Relaxed structures: Fm-3m Ar(100) on Pca21 ZrO2(100)

2 cells of Ar(100) on 1 of ZrO2(100), with [010] along [010]; the film is strained by −1.8% and −2.2% in the plane and +3.3% along its normal. The learned potential PET-MAD placed the film on the substrate, for up to three pairs of terminations. DFT then relaxed up to 6 Å on each side of the interface, with the rest of the substrate held and the rest of the film rigid, and the same atoms of each slab alone.

The interface (Ar14O28Zr14), relaxed in r2SCAN+rVV10:
56
Lattice="5.0641 0 0 0 5.0854 0 0 0 51.2" pbc="T T F"
O 0.026 3.837 6.681
O 2.509 1.144 6.863
Zr 1.216 2.555 7.63
Zr 3.831 5.036 7.787
O 2.74 3.485 8.486
O 0.097 1.267 8.742
O 0.111 3.8 9.279
O 2.765 0.863 9.608
Zr 3.851 2.543 10.227
Zr 1.19 5.065 10.515
O 2.205 3.311 11.11
O 4.886 1.264 11.529
O 4.88 3.803 11.85
O 2.175 0.709 12.321
Zr 1.179 2.551 12.857
Zr 3.885 0.008 13.182
O 2.889 3.252 13.718
O 0.195 1.272 14.245
O 0.195 3.814 14.43
O 2.889 0.709 14.957
Zr 3.885 2.551 15.493
Zr 1.179 0.008 15.818
O 2.175 3.252 16.354
O 4.869 1.272 16.881
O 4.869 3.814 17.066
O 2.175 0.709 17.593
Zr 1.179 2.551 18.129
Zr 3.885 0.008 18.453
O 2.889 3.252 18.989
O 0.189 1.262 19.465
O 0.175 3.811 19.79
O 2.864 0.764 20.207
Zr 3.874 2.521 20.8
Zr 1.215 0.001 21.092
O 2.294 3.396 21.7
O 4.963 1.268 22.04
O 4.976 3.824 22.587
O 2.336 0.939 22.835
Zr 1.241 2.494 23.532
Zr 3.856 0.019 23.704
O 2.574 3.672 24.447
O 5.059 1.295 24.638
Ar 2.627 1.153 27.044
Ar 0.092 3.726 27.044
Ar 0.158 1.069 29.884
Ar 2.694 3.611 29.882
Ar 1.963 0.271 33.041
Ar 4.495 2.813 33.041
Ar 4.495 0.271 35.715
Ar 1.963 2.813 35.715
Ar 1.963 0.271 38.39
Ar 4.495 2.813 38.39
Ar 4.487 0.263 41.234
Ar 1.955 2.806 41.234
Ar 1.944 0.248 44.012
Ar 4.476 2.79 44.012

The strained slab of Fm-3m Ar(100) alone (Ar14), relaxed in r2SCAN+rVV10:
14
Lattice="5.0641 0 0 0 5.0854 0 0 0 30.24" pbc="T T F"
Ar 4.287 2.499 6.845
Ar 1.754 5.031 6.838
Ar 1.758 2.514 9.628
Ar 4.286 5.065 9.646
Ar 4.33 2.536 12.431
Ar 1.798 5.078 12.431
Ar 1.798 2.536 15.105
Ar 4.33 5.078 15.105
Ar 4.33 2.536 17.78
Ar 1.798 5.078 17.78
Ar 1.79 2.528 20.624
Ar 4.323 5.071 20.624
Ar 4.311 2.513 23.402
Ar 1.779 5.055 23.402
